Relaxed point defects in CdZn2Se3 (Cc)

Each is one defect in a periodic cell, named by the atoms that it adds and removes. Nearby atoms may have rearranged, and its site needn't be the most stable one. Unless it was free, the lattice is the bulk crystal's, which may come from another functional.

Bi in place of one Se atom (BiCd8Se23Zn16, charge +3), relaxed in r2SCAN+rVV10:
48
Lattice="-5.8611 6.1578 6.666 -5.8611 -6.1578 6.666 8.3063 6.1578 6.6788" pbc="T T T"
Se 0.167 0.949 2.516
Cd -1.206 -1.177 3.359
Bi -2.046 3.688 5.129
Se -4.545 -2.971 5.848
Se -4.84 0.916 5.852
Se 2.389 4.999 5.905
Se -1.082 -1.035 5.956
Se -4.555 4.746 5.96
Cd -2.276 1.217 6.573
Zn -2.247 -2.968 6.736
Zn -5.847 -1.09 6.659
Zn 4.703 5.113 6.716
Zn -5.967 2.822 6.79
Zn 1.794 2.97 6.956
Zn -2.661 5.903 7.092
Zn -6.771 -3.149 9.048
Se -5.855 -0.983 9.122
Se 4.656 5.13 9.147
Se -2.171 -3.244 9.166
Se -2.204 1.196 9.217
Se -5.779 2.857 9.206
Se 1.337 2.932 9.272
Se -2.377 5.117 9.277
Se 1.345 7.357 9.33
Cd -3.326 -1.046 9.927
Zn -7.08 0.968 10.03
Zn 0.064 0.98 10.016
Zn -3.503 3.05 10.043
Cd 0.169 5.159 10.031
Zn 3.644 3.135 10.093
Zn 3.606 7.072 10.123
Zn -3.408 7.218 10.076
Zn 0.087 9.272 10.095
Se -0.003 0.925 12.488
Se -7.115 1.139 12.489
Se -3.434 3.172 12.497
Se -3.591 7.117 12.493
Se 0.137 9.389 12.53
Se 0.133 4.977 12.669
Zn -1.108 2.992 12.991
Cd 2.516 1.011 13.205
Cd -1.077 7.201 13.32
Cd -4.644 1.029 13.415
Zn -4.656 5.099 13.384
Se -4.759 5.115 15.82
Se -1.041 7.317 15.956
Se -0.888 2.899 16.059
Cd -2.3 5.159 16.572

Bi in place of one Se atom (BiCd8Se23Zn16, charge +2, atomic moments summing to 0.7 μB), relaxed in r2SCAN+rVV10:
48
Lattice="-5.8611 6.1578 6.666 -5.8611 -6.1578 6.666 8.3063 6.1578 6.6788" pbc="T T T"
Bi 0.134 1.223 2.776
Cd -1.18 -1.227 3.288
Se 2.133 1.012 5.696
Se -4.811 0.984 5.786
Se -4.642 -2.925 5.851
Se -1.129 -1.158 5.93
Se -1.104 3.228 5.853
Se -4.634 4.928 5.939
Se 2.426 5.012 5.969
Cd -2.343 1.046 6.688
Zn 1.192 3.076 6.7
Zn 4.737 5.099 6.704
Zn -2.326 5.17 6.674
Se -2.157 -3.147 9.125
Se -5.943 -0.88 9.108
Se -5.732 2.875 9.118
Se 1.331 2.895 9.144
Se -2.349 5.07 9.122
Se 4.643 5.13 9.152
Se -2.24 1.14 9.31
Se 1.295 7.328 9.279
Cd -3.489 -1.051 10.028
Zn 0.071 1.003 10.018
Zn -7.064 1.072 10.001
Zn 3.607 3.114 10.037
Cd 0.17 5.075 9.986
Zn 3.606 7.158 10.032
Zn -7.081 -2.718 10.094
Zn -3.476 3.09 10.055
Zn -2.953 7.149 10.06
Se -7.151 1.014 12.444
Se -0.068 0.986 12.497
Se -3.392 3.206 12.487
Se 0.128 9.371 12.477
Se 0.068 5.018 12.608
Cd 2.463 0.995 13.033
Cd -4.666 1.069 13.322
Zn -8.183 3.02 13.329
Zn -4.681 5.081 13.32
Zn 2.375 5.162 13.345
Cd -1.155 7.234 13.294
Zn -1.106 3.036 13.352
Zn 2.408 9.125 13.36
Se -0.967 2.887 15.81
Se -4.701 5.169 15.774
Se -1.073 7.309 15.922
Cd -2.214 5.06 16.635
Zn -5.709 3.165 16.696

Bi in place of one Se atom (BiCd8Se23Zn16, charge +1, atomic moments summing to 1.4 μB), relaxed in r2SCAN+rVV10:
48
Lattice="-5.8611 6.1578 6.666 -5.8611 -6.1578 6.666 8.3063 6.1578 6.6788" pbc="T T T"
Bi 0.077 1.212 2.65
Cd -1.176 -1.231 3.283
Se -4.623 -2.929 5.823
Se -4.806 0.989 5.777
Se -1.091 3.238 5.838
Se -1.108 -1.167 5.929
Se -4.625 4.945 5.92
Se 2.428 4.998 5.957
Cd -2.328 1.049 6.642
Zn 1.207 3.044 6.689
Zn 4.74 5.107 6.695
Zn -2.327 5.168 6.687
Se -2.187 -3.192 9.144
Se -5.937 -0.881 9.11
Se -5.73 2.868 9.113
Se 1.313 2.91 9.143
Se -2.374 5.105 9.135
Se 4.641 5.139 9.139
Se -2.263 1.143 9.263
Se 1.292 7.32 9.283
Cd -3.474 -1.063 10.009
Zn 0.037 1.012 9.992
Zn -7.042 1.065 10.035
Zn -3.468 3.104 10.033
Zn 3.595 3.132 10.026
Cd 0.133 5.081 9.992
Zn 3.608 7.169 10.023
Zn -7.074 -2.742 10.068
Zn -3.121 7.147 10.139
Se -0.098 0.988 12.45
Se -7.128 1.014 12.473
Se -3.391 3.214 12.476
Se -3.598 7.156 12.5
Se 0.148 9.377 12.487
Se 0.106 5.001 12.616
Cd 2.423 1.006 13.042
Cd -4.639 1.065 13.325
Zn -8.182 3.022 13.345
Zn -1.103 3.032 13.348
Zn -4.661 5.099 13.344
Zn 2.415 5.146 13.345
Zn 2.433 9.147 13.349
Cd -1.074 7.225 13.354
Se -0.99 2.915 15.806
Se -4.736 5.154 15.795
Se -1.048 7.318 15.974
Cd -2.243 5.076 16.628
Zn -5.744 3.141 16.706

Bi in place of one Se atom (BiCd16Se47Zn32, charge -1), relaxed in r2SCAN+rVV10:
96
Lattice="4.6385 0 -13.3384 -14.1674 0 -0.0128 -7.0837 12.3156 -0.0064" pbc="T T T"
Cd -2.449 1.08 -13.341
Zn -5.984 3.038 -13.308
Zn -2.457 5.142 -13.333
Cd -5.98 7.221 -13.337
Zn -9.523 9.208 -13.306
Zn -2.441 9.158 -13.304
Zn -13.071 11.294 -13.32
Zn -5.976 11.305 -13.344
Se -9.625 5.188 -10.965
Se -5.893 2.944 -10.858
Se 1.16 2.925 -10.936
Se -2.527 5.152 -10.887
Se -9.427 9.109 -10.864
Se -2.355 9.093 -10.858
Se -13.173 11.301 -10.884
Se -6.074 11.307 -10.891
Se -9.436 1.13 -10.809
Se -2.383 1.168 -10.725
Se -13.01 7.307 -10.74
Se -5.934 7.3 -10.719
Zn -10.696 3.127 -10.117
Zn -7.149 1.023 -9.989
Zn -0.055 1.016 -9.999
Zn -3.599 3.148 -9.982
Cd -7.188 5.077 -9.982
Cd -0.037 5.068 -9.992
Zn -10.687 7.178 -10.008
Zn -3.607 7.169 -10.015
Zn -14.229 9.28 -9.989
Zn -7.131 9.295 -9.978
Cd -10.69 11.263 -10.025
Cd -3.593 11.276 -9.988
Se -0.189 0.98 -7.555
Se -10.807 7.236 -7.564
Se -3.701 7.16 -7.568
Se -7.174 0.967 -7.547
Bi -10.577 3.248 -7.545
Se -3.482 3.232 -7.537
Se -14.134 9.397 -7.542
Se -7.064 9.361 -7.526
Se -7.008 5.006 -7.36
Se -14.229 5.059 -7.39
Se -17.716 11.095 -7.388
Se -10.616 11.176 -7.403
Cd -11.861 1.016 -6.671
Cd -4.712 1.084 -6.673
Zn -1.184 3.024 -6.676
Zn -4.712 5.147 -6.657
Cd -8.33 7.185 -6.692
Cd -15.418 7.279 -6.678
Zn -4.774 9.141 -6.657
Zn -11.846 9.228 -6.67
Zn -15.403 11.306 -6.683
Zn -8.311 11.289 -6.673
Zn -8.193 2.986 -6.597
Zn -11.914 5.232 -6.62
Se -1.111 2.933 -4.211
Se -11.99 5.21 -4.16
Se -4.838 5.15 -4.206
Se -11.752 9.125 -4.207
Se -4.67 9.074 -4.198
Se -15.494 11.321 -4.22
Se -8.402 11.294 -4.218
Se -4.685 1.169 -4.051
Se -8.168 2.923 -4.138
Se -15.329 7.348 -4.054
Se -8.247 7.302 -4.062
Se -11.798 1.12 -4.01
Cd -9.486 5.073 -3.381
Cd -2.346 5.098 -3.366
Cd -13.01 11.274 -3.351
Zn -9.475 1.025 -3.311
Zn -2.363 1.017 -3.343
Zn -12.981 3.13 -3.339
Zn -5.903 3.143 -3.292
Zn -13.013 7.233 -3.3
Zn -5.927 7.165 -3.338
Zn -16.554 9.313 -3.312
Zn -9.461 9.28 -3.317
Cd -5.928 11.218 -3.335
Se -9.572 1.009 -0.856
Se -2.467 1.009 -0.894
Se -12.907 3.234 -0.878
Se -5.836 3.229 -0.856
Se -13.099 7.212 -0.871
Se -6.021 7.155 -0.883
Se -16.452 9.385 -0.857
Se -9.367 9.375 -0.862
Se -16.483 5.012 -0.759
Se -9.405 5.004 -0.74
Se -20.015 11.114 -0.733
Se -12.94 11.18 -0.727
Cd -14.133 1.042 -0.078
Zn -3.547 3.034 -0.021
Zn -14.157 5.168 -0.045
Cd -17.706 7.219 -0.021

Bi in place of one Se atom (BiCd16Se47Zn32, atomic moments summing to 0.7 μB), relaxed in r2SCAN+rVV10:
96
Lattice="4.6385 0 -13.3384 -14.1674 0 -0.0128 -7.0837 12.3156 -0.0064" pbc="T T T"
Zn -5.991 3.039 -13.307
Zn -2.459 5.144 -13.33
Cd -5.993 7.229 -13.339
Zn -9.535 9.205 -13.299
Zn -2.439 9.168 -13.314
Zn -13.08 11.293 -13.315
Se 1.102 2.934 -10.953
Se -5.904 2.934 -10.857
Se -9.66 5.126 -10.9
Se -2.553 5.147 -10.886
Se -9.435 9.096 -10.859
Se -2.348 9.073 -10.871
Se -13.193 11.302 -10.879
Se -6.092 11.3 -10.894
Se -9.446 1.121 -10.807
Se -2.409 1.146 -10.723
Se -13.014 7.308 -10.741
Se -5.953 7.29 -10.715
Zn -10.786 3.047 -10.15
Cd -3.599 11.246 -10.065
Zn -7.155 1.023 -9.982
Zn -0.08 1.008 -10.027
Zn -3.606 3.133 -9.982
Cd -7.187 5.065 -9.988
Cd -0.072 5.093 -9.985
Zn -10.698 7.169 -10.02
Zn -3.625 7.169 -10.023
Zn -14.229 9.276 -9.976
Zn -7.14 9.286 -9.976
Cd -10.715 11.236 -10.022
Se -0.161 1.02 -7.571
Se -3.742 7.158 -7.567
Se -10.789 7.267 -7.563
Se -7.172 0.963 -7.535
Se -3.482 3.247 -7.538
Bi -10.587 3.286 -7.523
Se -14.124 9.378 -7.527
Se -7.058 9.373 -7.526
Se -17.648 11.048 -7.451
Se -7.089 4.967 -7.362
Se -14.227 5.081 -7.383
Se -10.6 11.199 -7.401
Cd -11.872 0.829 -6.696
Cd -4.703 1.105 -6.668
Zn -1.186 3.056 -6.661
Zn -4.763 5.138 -6.668
Cd -8.316 7.201 -6.675
Cd -15.46 7.281 -6.666
Zn -8.295 11.299 -6.677
Zn -11.92 5.326 -6.619
Zn -4.79 9.142 -6.633
Zn -11.838 9.262 -6.634
Zn -15.358 11.293 -6.648
Zn -8.189 2.922 -6.518
Se -1.121 2.944 -4.211
Se -11.981 5.238 -4.164
Se -4.845 5.174 -4.219
Se -11.749 9.141 -4.184
Se -4.671 9.101 -4.19
Se -15.497 11.323 -4.209
Se -8.384 11.315 -4.226
Se -11.764 1.197 -4.091
Se -8.156 2.937 -4.091
Se -8.248 7.321 -4.054
Se -4.683 1.177 -4.05
Se -15.331 7.351 -4.049
Zn -13.007 3.183 -3.358
Cd -9.481 5.093 -3.356
Cd -2.358 5.108 -3.361
Cd -5.902 11.278 -3.358
Zn -9.461 1.027 -3.3
Zn -2.366 1.018 -3.344
Zn -5.866 3.165 -3.287
Zn -13.021 7.245 -3.288
Zn -5.93 7.182 -3.327
Zn -16.551 9.309 -3.304
Zn -9.455 9.306 -3.307
Cd -13.012 11.288 -3.337
Se -9.589 1.008 -0.858
Se -2.473 1.004 -0.898
Se -12.909 3.233 -0.894
Se -5.846 3.228 -0.855
Se -13.119 7.193 -0.853
Se -6.025 7.158 -0.882
Se -16.459 9.388 -0.855
Se -9.37 9.381 -0.857
Se -16.483 5.006 -0.754
Se -20.019 11.135 -0.757
Se -9.413 5.008 -0.724
Se -12.952 11.174 -0.718
Cd -14.142 1.056 -0.084
Zn -3.553 3.028 -0.051
Cd -7.101 1.077 -0.006
Zn -14.167 5.144 -0.02
Cd -17.709 7.22 -0.027
Zn -10.627 11.304 -0.013

Sb in place of one Se atom (Cd8SbSe23Zn16, charge +1, atomic moments summing to 1.2 μB), relaxed in r2SCAN+rVV10:
48
Lattice="-5.8611 6.1578 6.666 -5.8611 -6.1578 6.666 8.3063 6.1578 6.6788" pbc="T T T"
Sb 0.077 1.188 2.644
Cd -1.152 -1.193 3.278
Se -4.624 -2.932 5.823
Se -4.804 0.995 5.78
Se -1.086 3.234 5.821
Se -1.105 -1.165 5.926
Se -4.632 4.964 5.928
Se 2.431 4.997 5.954
Cd -2.321 1.054 6.645
Zn 1.205 3.042 6.69
Zn 4.742 5.109 6.693
Zn -2.325 5.16 6.682
Se -2.201 -3.207 9.142
Se -5.943 -0.903 9.114
Se -5.733 2.876 9.116
Se 1.315 2.922 9.146
Se -2.385 5.119 9.134
Se 4.652 5.144 9.142
Se -2.256 1.145 9.268
Se 1.293 7.32 9.28
Zn -7.032 -2.827 10.032
Cd -3.472 -1.064 10.001
Zn 0.049 1.017 9.994
Zn -7.035 1.055 10.031
Zn -3.464 3.109 10.029
Zn 3.603 3.13 10.026
Cd 0.12 5.09 9.995
Zn 3.613 7.175 10.022
Zn -3.23 7.152 10.114
Se -7.127 1.012 12.47
Se -0.089 0.99 12.454
Se -3.391 3.218 12.475
Se -3.598 7.158 12.504
Se 0.149 9.378 12.485
Se 0.11 5 12.618
Cd 2.417 1.021 13.131
Cd -4.636 1.065 13.32
Zn -8.182 3.022 13.344
Zn -1.104 3.03 13.349
Zn -4.658 5.105 13.347
Zn 2.423 5.148 13.347
Cd -1.073 7.223 13.344
Zn 2.438 9.157 13.349
Se -0.993 2.921 15.807
Se -4.739 5.15 15.799
Se -1.045 7.317 15.966
Cd -2.243 5.081 16.635
Zn -5.755 3.134 16.703

Sb in place of one Se atom (Cd8SbSe23Zn16, charge +3), relaxed in r2SCAN+rVV10:
48
Lattice="-5.8611 6.1578 6.666 -5.8611 -6.1578 6.666 8.3063 6.1578 6.6788" pbc="T T T"
Se 0.166 0.972 2.559
Cd -1.202 -1.169 3.356
Sb -2.204 3.541 5.283
Se -4.552 -2.969 5.834
Se -4.931 0.864 5.855
Se 2.396 5.009 5.914
Se -1.082 -1.017 5.953
Se -4.564 4.722 5.976
Cd -5.777 -5.116 6.592
Cd -2.413 1.11 6.642
Zn -2.268 -2.944 6.731
Zn 4.701 5.114 6.713
Zn 1.786 2.976 6.939
Zn -2.441 5.785 6.935
Se -5.847 -0.952 9.138
Se 4.663 5.147 9.144
Se -2.164 -3.229 9.151
Se -5.779 2.883 9.168
Se -2.345 5.12 9.197
Zn -6.738 -3.101 9.264
Se -2.197 1.193 9.251
Se 1.343 2.936 9.259
Se 1.355 7.365 9.305
Cd -3.331 -1.051 9.947
Zn -7.054 0.996 10.022
Zn 0.093 0.968 9.994
Zn -3.504 3.082 9.991
Cd 0.176 5.169 10.029
Zn -3.381 7.202 10.019
Zn 3.654 3.143 10.075
Zn 3.597 7.068 10.14
Zn 0.094 9.273 10.074
Se -3.45 3.202 12.446
Se 0.024 0.906 12.474
Se -7.071 1.233 12.45
Se -3.586 7.137 12.452
Se 0.112 9.386 12.51
Se 0.103 4.96 12.672
Zn -1.125 2.962 12.833
Cd -1.092 7.198 13.323
Cd -4.622 1.049 13.388
Zn 2.416 5.011 13.374
Zn -4.645 5.138 13.369
Zn 2.304 8.968 13.44
Se -4.732 5.11 15.801
Se -1.023 7.328 15.953
Se -0.851 2.925 16.237
Cd -2.295 5.198 16.62

Sb in place of one Se atom (Cd8SbSe23Zn16, charge +2, atomic moments summing to 0.6 μB), relaxed in r2SCAN+rVV10:
48
Lattice="-5.8611 6.1578 6.666 -5.8611 -6.1578 6.666 8.3063 6.1578 6.6788" pbc="T T T"
Se 0.031 1.182 2.633
Cd -1.196 -1.057 3.328
Sb -0.892 3.588 5.686
Se -4.623 -2.87 5.845
Se -4.574 1.098 5.798
Se -1.07 -1.141 5.94
Se 1.579 4.645 5.871
Se -4.712 5.041 5.943
Cd -2.007 1.133 6.744
Zn -5.808 2.995 6.689
Zn -2.47 5.456 6.686
Zn -2.374 -2.989 6.773
Zn 5.207 5.086 6.879
Zn 1.419 2.502 7.03
Se -6.001 -0.861 8.994
Se -5.78 2.977 9.132
Se -2.436 5.151 9.108
Se -2.233 -3.213 9.209
Se 4.588 5.136 9.157
Se 1.316 7.307 9.31
Se -2.279 1.119 9.354
Se 1.289 2.86 9.35
Zn -7.033 -2.924 9.662
Cd -3.568 -1.091 9.927
Cd 0.047 5.118 9.947
Zn -7.061 1.106 10.006
Zn -3.496 3.131 9.999
Zn -3.502 7.184 9.988
Zn 3.637 7.225 10.039
Zn 0.026 0.905 10.08
Zn 3.624 3.091 10.096
Se -7.202 1.216 12.449
Se -3.507 6.92 12.437
Se -0.077 0.981 12.517
Se -3.383 3.078 12.454
Se 0.178 9.305 12.477
Se 0.155 4.987 12.562
Zn 2.484 5.275 13.224
Cd 2.44 1.138 13.32
Zn -1.104 3.053 13.328
Cd -1.048 7.152 13.349
Cd -4.759 1.046 13.378
Zn -4.634 4.947 13.353
Se -1.043 2.977 15.776
Se -4.741 5.115 15.794
Se -1.057 7.327 15.947
Zn -5.78 3.12 16.68
Cd -2.265 5.127 16.663

Sb in place of one Se atom (Cd8SbSe23Zn16, atomic moments summing to 0.6 μB), relaxed in r2SCAN+rVV10:
48
Lattice="-5.8611 6.1578 6.666 -5.8611 -6.1578 6.666 8.3063 6.1578 6.6788" pbc="T T T"
Sb 0.089 1.161 2.67
Cd -1.212 -1.122 3.278
Se -4.608 -2.924 5.824
Se -4.795 1 5.793
Se -1.078 3.23 5.821
Se -1.106 -1.168 5.933
Se -4.612 4.963 5.94
Se 2.43 4.996 5.944
Zn -5.875 -1.008 6.69
Cd -2.302 1.057 6.658
Zn -5.855 3.007 6.7
Zn 1.22 3.018 6.675
Zn -2.299 5.138 6.711
Zn 4.746 5.115 6.687
Se -5.976 -0.958 9.134
Se -5.757 2.913 9.145
Se 1.32 2.889 9.139
Se -2.326 5.104 9.148
Se 4.598 5.13 9.134
Se -2.131 -3.185 9.153
Se -2.287 1.138 9.287
Se 1.298 7.317 9.285
Zn -7.09 -2.943 10.011
Cd -3.493 -1.1 9.983
Zn -7.013 1.042 10.023
Zn 0.022 1.011 10.002
Zn -3.474 3.134 10.022
Zn 3.596 3.115 10.031
Cd 0.152 5.07 9.995
Zn -3.314 7.171 9.961
Zn 3.611 7.185 10.022
Se -3.579 7.16 12.443
Se -7.13 1.006 12.471
Se -0.064 0.995 12.464
Se -3.399 3.223 12.476
Se 0.168 9.383 12.488
Se 0.121 4.998 12.621
Cd 2.459 1.026 13.181
Cd -4.639 1.064 13.324
Zn -4.652 5.138 13.331
Cd -1.09 7.225 13.321
Zn -8.162 3.024 13.373
Zn -1.108 3.028 13.351
Se -1.068 2.969 15.804
Se -4.732 5.18 15.788
Se -1.026 7.327 15.952
Zn -5.724 3.153 16.697
Cd -2.261 5.128 16.653

Sb in place of one Se atom (Cd16SbSe47Zn32, charge -1), relaxed in r2SCAN+rVV10:
96
Lattice="4.6385 0 -13.3384 -14.1674 0 -0.0128 -7.0837 12.3156 -0.0064" pbc="T T T"
Cd -2.451 1.08 -13.341
Zn -5.981 3.035 -13.307
Zn -2.459 5.141 -13.333
Cd -13.069 7.219 -13.349
Cd -5.991 7.22 -13.338
Zn -9.525 9.203 -13.306
Zn -2.441 9.16 -13.304
Zn -13.075 11.294 -13.325
Zn -5.982 11.302 -13.34
Se -5.898 2.942 -10.856
Se 1.179 2.924 -10.92
Se -2.533 5.149 -10.882
Se -9.621 5.187 -10.948
Se -9.427 9.107 -10.861
Se -2.356 9.094 -10.855
Se -13.171 11.301 -10.884
Se -6.073 11.306 -10.889
Se -9.44 1.139 -10.79
Se -2.383 1.163 -10.724
Se -13.008 7.308 -10.729
Se -5.932 7.305 -10.719
Zn -10.68 3.14 -10.055
Zn -7.151 1.018 -9.986
Zn -0.052 1.019 -9.999
Zn -3.605 3.14 -9.982
Cd -7.186 5.083 -9.981
Cd -0.037 5.063 -9.993
Zn -10.682 7.177 -9.997
Zn -3.607 7.17 -10.006
Zn -14.227 9.285 -9.988
Zn -7.133 9.294 -9.978
Cd -10.691 11.257 -10.02
Cd -3.589 11.279 -9.986
Se -0.193 0.979 -7.554
Se -10.808 7.225 -7.559
Se -3.702 7.161 -7.564
Se -7.186 0.976 -7.55
Sb -10.582 3.236 -7.544
Se -3.489 3.23 -7.533
Se -14.133 9.396 -7.542
Se -7.064 9.36 -7.527
Se -7.022 5.01 -7.372
Se -14.207 5.056 -7.389
Se -17.719 11.098 -7.391
Se -10.621 11.168 -7.405
Cd -11.849 1.044 -6.687
Cd -4.724 1.072 -6.686
Zn -1.187 3.03 -6.683
Zn -4.729 5.148 -6.665
Cd -8.335 7.186 -6.706
Cd -15.41 7.267 -6.692
Zn -4.772 9.149 -6.661
Zn -11.844 9.214 -6.677
Zn -15.404 11.307 -6.691
Zn -8.315 11.288 -6.684
Zn -8.244 3 -6.635
Zn -11.877 5.178 -6.636
Se -8.171 2.923 -4.164
Se -1.109 2.931 -4.217
Se -4.845 5.149 -4.214
Se -11.988 5.205 -4.173
Se -11.751 9.118 -4.217
Se -4.669 9.075 -4.202
Se -15.496 11.324 -4.23
Se -8.408 11.295 -4.228
Se -4.691 1.164 -4.062
Se -15.327 7.347 -4.065
Se -8.253 7.297 -4.074
Se -11.797 1.122 -4.026
Cd -9.489 5.062 -3.388
Cd -2.349 5.098 -3.369
Cd -13.014 11.264 -3.361
Zn -9.475 1.033 -3.321
Zn -2.369 1.019 -3.348
Zn -12.978 3.131 -3.339
Zn -5.907 3.139 -3.301
Zn -13.013 7.226 -3.31
Zn -5.934 7.165 -3.342
Zn -16.551 9.316 -3.321
Zn -9.46 9.277 -3.327
Cd -5.927 11.225 -3.339
Se -9.574 1.007 -0.863
Se -2.471 1.007 -0.896
Se -12.905 3.232 -0.878
Se -5.832 3.23 -0.858
Se -13.108 7.203 -0.876
Se -6.022 7.154 -0.886
Se -16.453 9.383 -0.863
Se -9.368 9.374 -0.866
Se -16.48 5.01 -0.756
Se -9.409 5.006 -0.744
Se -20.022 11.12 -0.733
Se -12.944 11.175 -0.73
Cd -14.141 1.05 -0.053
Zn -3.542 3.029 -0.01
Zn -14.157 5.159 -0.029
